Relaxed crystal structures

SnIrTeSe6 (P-3m1), relaxed in r2SCAN+rVV10:
{"group": "P-3m1", "cell": {"a": 3.799, "c": 35.71}, "sites": [["Sn", "2d", "1/3", "2/3", 0.0887], ["Ir", "2d", "1/3", "2/3", 0.5761], ["Te", "2c", 0, 0, 0.2664], ["Se", "2c", 0, 0, 0.1332], ["Se", "2c", 0, 0, 0.3911], ["Se", "2d", "1/3", "2/3", 0.3148], ["Se", "2d", "1/3", "2/3", 0.4592], ["Se", "2d", "1/3", "2/3", 0.7821], ["Se", "2d", "1/3", "2/3", 0.9556]]}

SnIrTeSe6 (P312), relaxed in r2SCAN+rVV10:
{"group": "P312", "cell": {"a": 6.617, "c": 5.805}, "sites": [["Sn", "1a", 0, 0, 0], ["Ir", "1c", "1/3", "2/3", 0], ["Te", "1e", "2/3", "1/3", 0], ["Se", "6l", 0.0318, 0.3609, 0.7441]]}

SnIrTeSe6 (P-31m), relaxed in r2SCAN+rVV10:
{"group": "P-31m", "cell": {"a": 6.584, "c": 11.842}, "sites": [["Te", "1a", 0, 0, 0], ["Te", "1b", 0, 0, 0.5], ["Ir", "2c", "1/3", "2/3", 0], ["Sn", "2d", "1/3", "2/3", 0.5], ["Se", "6k", 0.3586, 0, 0.1133], ["Se", "6k", 0.343, 0, 0.6376]]}

SnIrTeSe6 (P2/m), relaxed in r2SCAN+rVV10:
{"group": "P2/m", "cell": {"a": 6.586, "b": 11.484, "c": 5.873, "beta": 90.34}, "sites": [["Te", "1a", 0, 0, 0], ["Te", "1e", 0.5, 0.5, 0], ["Ir", "2j", 0.5, 0.1611, 0], ["Sn", "2i", 0, 0.3329, 0], ["Se", "2m", 0.3571, 0, 0.2318], ["Se", "4o", 0.806, 0.1642, 0.252], ["Se", "2n", 0.8447, 0.5, 0.2783], ["Se", "4o", 0.3407, 0.3132, 0.2512]]}

SnIrTeSe6 (P-31c), relaxed in r2SCAN+rVV10:
{"group": "P-31c", "cell": {"a": 6.613, "c": 11.83}, "sites": [["Sn", "2a", 0, 0, 0.25], ["Ir", "2c", "1/3", "2/3", 0.25], ["Te", "2d", "2/3", "1/3", 0.25], ["Se", "12i", 0.0324, 0.3609, 0.1246]]}

SnIrTeSe6 (P-31c), relaxed in r2SCAN+rVV10:
{"group": "P-31c", "cell": {"a": 6.628, "c": 11.499}, "sites": [["Te", "2a", 0, 0, 0.25], ["Sn", "2c", "1/3", "2/3", 0.25], ["Ir", "2d", "2/3", "1/3", 0.25], ["Se", "12i", 0.3655, 0.0288, 0.1212]]}

SnIrTeSe6 (P312), relaxed in r2SCAN+rVV10:
{"group": "P312", "cell": {"a": 6.831, "c": 5.532}, "sites": [["Sn", "1b", 0, 0, 0.5], ["Ir", "1c", "1/3", "2/3", 0], ["Te", "1e", "2/3", "1/3", 0], ["Se", "6l", 0.0302, 0.3798, 0.7337]]}

SnIrTeSe6 (P2/m), relaxed in r2SCAN+rVV10:
{"group": "P2/m", "cell": {"a": 6.685, "b": 3.784, "c": 17.365, "beta": 91.81}, "sites": [["Sn", "1a", 0, 0, 0], ["Sn", "1e", 0.5, 0.5, 0], ["Se", "2m", 0.3385, 0, 0.0913], ["Se", "2n", 0.8409, 0.5, 0.0912], ["Ir", "2m", 0.0076, 0, 0.3443], ["Te", "2n", 0.5069, 0.5, 0.3418], ["Se", "2m", 0.3134, 0, 0.4284], ["Se", "2n", 0.8725, 0.5, 0.423], ["Se", "2m", 0.7011, 0, 0.2556], ["Se", "2n", 0.1427, 0.5, 0.2654]]}

SnIrTeSe6 (P-1), relaxed in r2SCAN+rVV10:
{"group": "P-1", "cell": {"a": 13.289, "b": 3.74, "c": 11.295, "alpha": 96.98, "beta": 117.07, "gamma": 83.84}, "sites": [["Sn", "2i", 0.0731, 0.683, 0.9145], ["Ir", "2i", 0.2382, 0.0543, 0.765], ["Te", "2i", 0.4497, -0.0237, 0.8251], ["Se", "2i", 0.1381, 0.2334, 0.1128], ["Se", "2i", 0.0337, 0.1278, 0.7257], ["Se", "2i", 0.28, 0.5993, 0.9302], ["Se", "2i", 0.1799, 0.5223, 0.6013], ["Se", "2i", 0.2765, 0.56, 0.4698], ["Se", "2i", 0.4616, 0.7338, 0.6125]]}

SnIrTeSe6 (R-3), relaxed in r2SCAN+rVV10:
{"group": "R-3", "cell": {"a": 6.584, "c": 35.526}, "sites": [["Te", "3a", 0, 0, 0], ["Te", "3b", 0, 0, 0.5], ["Ir", "6c", 0, 0, 0.3333], ["Sn", "6c", 0, 0, 0.1672], ["Se", "18f", 0.3586, -0.0002, 0.0377], ["Se", "18f", 0.3424, -0.0021, 0.5458]]}

SnIrTeSe6 (C2/m), relaxed in r2SCAN+rVV10:
{"group": "C2/m", "cell": {"a": 13.37, "b": 11.475, "c": 6.592, "beta": 118.16}, "sites": [["Te", "2a", 0, 0, 0], ["Te", "2d", 0, 0.5, 0.5], ["Ir", "4h", 0, 0.161, 0.5], ["Sn", "4g", 0, 0.3323, 0], ["Se", "4i", 0.1156, 0, 0.7569], ["Se", "8j", 0.1248, 0.1657, 0.3156], ["Se", "4i", 0.6385, 0, 0.2869], ["Se", "8j", 0.1257, 0.3135, 0.7807]]}
